Relaxed structures: F-43m CdS(100) on R-3m CuGaO2(01-12)

2 cells of CdS(100) on 2 of CuGaO2(01-12), with [001] along [2-1-10]; the film is strained by +1.9% and +1.0% in the plane and −2.4% along its normal. The learned potential PET-MAD placed the film on the substrate, for up to three pairs of terminations. DFT then relaxed up to 6 Å on each side of the interface, with the rest of the substrate held and the rest of the film rigid, and the same atoms of each slab alone.

The interface (16 Cd, 18 Cu, 18 Ga, 36 O and 16 S atoms), relaxed in r2SCAN+rVV10:
104
Lattice="5.92 0 0 0 5.9763 0 0 0 57.6" pbc="T T F"
O 2.959 1.851 7.245
O 5.919 1.851 7.245
Cu 0.001 0.082 7.814
Cu 2.961 0.082 7.814
Ga 1.479 2.864 7.831
Ga 4.439 2.864 7.831
O 0.001 4.229 8.199
O 2.961 4.229 8.199
O 1.481 2.615 9.748
O 4.441 2.615 9.748
Cu 1.483 0.838 10.249
Cu 4.442 0.838 10.249
Ga 0 3.848 10.183
Ga 2.96 3.848 10.183
O 1.481 5.037 10.722
O 4.441 5.037 10.722
O 0 3.352 12.121
O 2.96 3.352 12.121
Cu 0 1.578 12.651
Cu 2.96 1.578 12.651
Ga 1.48 4.566 12.651
Ga 4.44 4.566 12.651
O 0 5.78 13.18
O 2.96 5.78 13.18
O 1.48 4.085 14.578
O 4.44 4.085 14.578
Cu 1.48 2.311 15.107
Cu 4.44 2.311 15.107
Ga 0 5.299 15.107
Ga 2.96 5.299 15.107
O 1.48 0.537 15.636
O 4.44 0.537 15.636
O 0 4.818 17.034
O 2.96 4.818 17.034
Ga 1.48 0.056 17.564
Ga 4.44 0.056 17.564
Cu 0 3.044 17.564
Cu 2.96 3.044 17.564
O 0 1.27 18.093
O 2.96 1.27 18.093
O 1.48 5.551 19.491
O 4.44 5.551 19.491
Ga 0 0.789 20.02
Ga 2.96 0.789 20.02
Cu 1.48 3.777 20.02
Cu 4.44 3.777 20.02
O 1.48 2.003 20.549
O 4.44 2.003 20.549
O 0 0.308 21.947
O 2.96 0.308 21.947
Ga 1.48 1.522 22.476
Ga 4.44 1.522 22.476
Cu 0 4.51 22.476
Cu 2.96 4.51 22.476
O 0.006 2.733 22.993
O 2.954 2.73 22.994
O 1.475 1.043 24.408
O 4.445 1.062 24.406
Ga 2.946 2.245 24.928
Ga 0.016 2.274 24.924
Cu 1.49 5.245 24.925
Cu 4.433 5.26 24.865
O 4.434 3.479 25.346
O 1.489 3.467 25.436
O 2.97 1.818 26.902
O 5.908 1.872 26.919
Cu 5.902 0.051 27.204
Ga 4.418 3.164 27.232
Cu 3.001 0.009 27.346
Ga 1.506 3.115 27.415
O 5.898 4.266 27.75
O 2.993 4.208 27.854
Cd 5.744 4.638 29.973
S 4.051 0.32 30.22
S 1.407 2.823 30.185
Cd 2.764 4.555 31.559
Cd 5.684 1.561 31.713
S 1.272 0.03 33.07
S 4.207 3.098 33.082
Cd 2.739 1.565 34.502
Cd 5.699 4.553 34.502
S 4.219 0.071 35.933
S 1.259 3.059 35.933
Cd 5.699 1.565 37.364
Cd 2.739 4.553 37.364
S 1.259 0.071 38.794
S 4.219 3.059 38.794
Cd 2.739 1.565 40.225
Cd 5.699 4.553 40.225
S 4.219 0.071 41.655
S 1.259 3.059 41.655
Cd 5.699 1.565 43.086
Cd 2.739 4.553 43.086
S 1.259 0.071 44.517
S 4.219 3.059 44.517
Cd 2.739 1.565 45.947
Cd 5.699 4.553 45.947
S 4.211 0.08 47.362
S 1.272 3.054 47.363
Cd 5.698 1.569 48.81
Cd 2.736 4.561 48.822
S 4.386 3.227 50.267
S 1.101 5.901 50.274
Cd 2.745 1.576 50.45

The strained slab of F-43m CdS(100) alone (16 Cd and 16 S atoms), relaxed in r2SCAN+rVV10:
32
Lattice="5.92 0 0 0 5.9763 0 0 0 33.6" pbc="T T F"
Cd 5.691 4.514 6.577
S 1.416 2.864 6.747
S 4.053 0.192 6.752
Cd 5.696 1.529 8.201
Cd 2.734 4.514 8.211
S 1.245 0.028 9.659
S 4.225 3.03 9.659
Cd 2.734 1.53 11.075
Cd 5.694 4.518 11.075
S 4.214 0.036 12.505
S 1.254 3.024 12.505
Cd 5.694 1.53 13.936
Cd 2.734 4.518 13.936
S 1.254 0.036 15.367
S 4.214 3.024 15.367
Cd 2.734 1.53 16.797
Cd 5.694 4.518 16.797
S 4.214 0.036 18.228
S 1.254 3.024 18.228
Cd 5.694 1.53 19.659
Cd 2.734 4.518 19.659
S 1.254 0.036 21.089
S 4.214 3.024 21.089
Cd 2.734 1.53 22.52
Cd 5.694 4.518 22.52
S 4.206 0.045 23.934
S 1.267 3.019 23.936
Cd 5.693 1.534 25.383
Cd 2.731 4.526 25.395
S 4.381 3.192 26.839
S 1.096 5.867 26.847
Cd 2.74 1.541 27.023

The interface (16 Cd, 18 Cu, 18 Ga, 36 O and 16 S atoms), relaxed in r2SCAN+rVV10:
104
Lattice="5.92 0 0 0 5.9763 0 0 0 60.48" pbc="T T F"
O 2.959 1.851 7.762
O 5.919 1.851 7.762
Cu 0.001 0.082 8.332
Cu 2.961 0.082 8.332
Ga 1.479 2.864 8.349
Ga 4.439 2.864 8.349
O 0.001 4.229 8.717
O 2.961 4.229 8.717
O 1.481 2.615 10.267
O 4.441 2.615 10.267
Ga 0 3.848 10.701
Ga 2.96 3.848 10.701
Cu 1.483 0.838 10.767
Cu 4.442 0.838 10.767
O 1.481 5.037 11.24
O 4.441 5.037 11.24
O 0 3.352 12.639
O 2.96 3.352 12.639
Cu 0 1.578 13.169
Cu 2.96 1.578 13.169
Ga 1.48 4.566 13.169
Ga 4.44 4.566 13.169
O 0 5.78 13.698
O 2.96 5.78 13.698
O 1.48 4.085 15.096
O 4.44 4.085 15.096
Cu 1.48 2.311 15.625
Cu 4.44 2.311 15.625
Ga 0 5.299 15.625
Ga 2.96 5.299 15.625
O 1.48 0.537 16.154
O 4.44 0.537 16.154
O 0 4.818 17.552
O 2.96 4.818 17.552
Ga 1.48 0.056 18.082
Ga 4.44 0.056 18.082
Cu 0 3.044 18.082
Cu 2.96 3.044 18.082
O 0 1.27 18.611
O 2.96 1.27 18.611
O 1.48 5.551 20.009
O 4.44 5.551 20.009
Ga 0 0.789 20.538
Ga 2.96 0.789 20.538
Cu 1.48 3.777 20.538
Cu 4.44 3.777 20.538
O 1.48 2.003 21.067
O 4.44 2.003 21.067
O 0 0.308 22.465
O 2.96 0.308 22.465
Ga 1.48 1.522 22.994
Ga 4.44 1.522 22.994
Cu 0 4.51 22.994
Cu 2.96 4.51 22.994
O 2.969 2.735 23.524
O 5.913 2.736 23.52
O 4.443 1.026 24.924
O 1.483 1.056 24.899
Ga 5.916 2.249 25.444
Cu 1.481 5.267 25.41
Ga 2.97 2.239 25.451
Cu 4.444 5.23 25.48
O 1.484 3.498 25.907
O 4.444 3.449 26.011
O 0.081 1.79 27.344
O 2.904 1.74 27.367
Ga 1.49 3.135 27.788
Cu 2.903 5.893 27.843
Cu 0.069 5.947 27.897
Ga 4.412 2.946 27.957
O 2.954 4.128 28.457
O 0.022 4.159 28.559
S 4.75 1.559 29.903
Cd 5.494 3.801 30.771
Cd 2.901 1.073 31.342
S 1.186 2.392 32.46
S 4.242 5.168 32.478
Cd 5.758 0.725 33.862
Cd 2.779 3.7 33.929
S 4.271 2.225 35.322
S 1.311 5.213 35.322
Cd 2.791 0.731 36.753
Cd 5.751 3.719 36.753
S 1.311 2.225 38.183
S 4.271 5.213 38.183
Cd 5.751 0.731 39.614
Cd 2.791 3.719 39.614
S 4.271 2.225 41.045
S 1.311 5.213 41.045
Cd 2.791 0.731 42.475
Cd 5.751 3.719 42.475
S 1.311 2.225 43.906
S 4.271 5.213 43.906
Cd 5.751 0.731 45.337
Cd 2.791 3.719 45.337
S 4.271 2.225 46.767
S 1.311 5.213 46.767
Cd 2.799 0.75 48.181
Cd 5.732 3.703 48.192
S 1.327 2.239 49.63
S 4.276 5.232 49.619
Cd 0.193 0.42 50.986
Cd 2.473 4.093 50.993
S 1.213 5.13 52.727

The strained slab of F-43m CdS(100) alone (16 Cd and 16 S atoms), relaxed in r2SCAN+rVV10:
32
Lattice="5.92 0 0 0 5.9763 0 0 0 38.4" pbc="T T F"
S 4.369 2.121 7.518
Cd 3.127 1.066 9.254
Cd 5.408 3.367 9.26
S 1.322 2.208 10.626
S 4.272 5.191 10.612
Cd 5.782 0.68 12.053
Cd 2.795 3.705 12.064
S 4.289 2.197 13.477
S 1.329 5.185 13.477
Cd 2.809 0.703 14.907
Cd 5.769 3.691 14.907
S 1.329 2.197 16.338
S 4.289 5.185 16.338
Cd 5.769 0.703 17.769
Cd 2.809 3.691 17.769
S 4.289 2.197 19.199
S 1.329 5.185 19.199
Cd 2.809 0.703 20.63
Cd 5.769 3.691 20.63
S 1.329 2.197 22.061
S 4.289 5.185 22.061
Cd 5.769 0.703 23.491
Cd 2.809 3.691 23.491
S 4.289 2.197 24.922
S 1.329 5.185 24.922
Cd 2.817 0.722 26.335
Cd 5.75 3.675 26.347
S 1.345 2.211 27.785
S 4.293 5.204 27.774
Cd 0.211 0.392 29.14
Cd 2.491 4.065 29.147
S 1.231 5.102 30.882
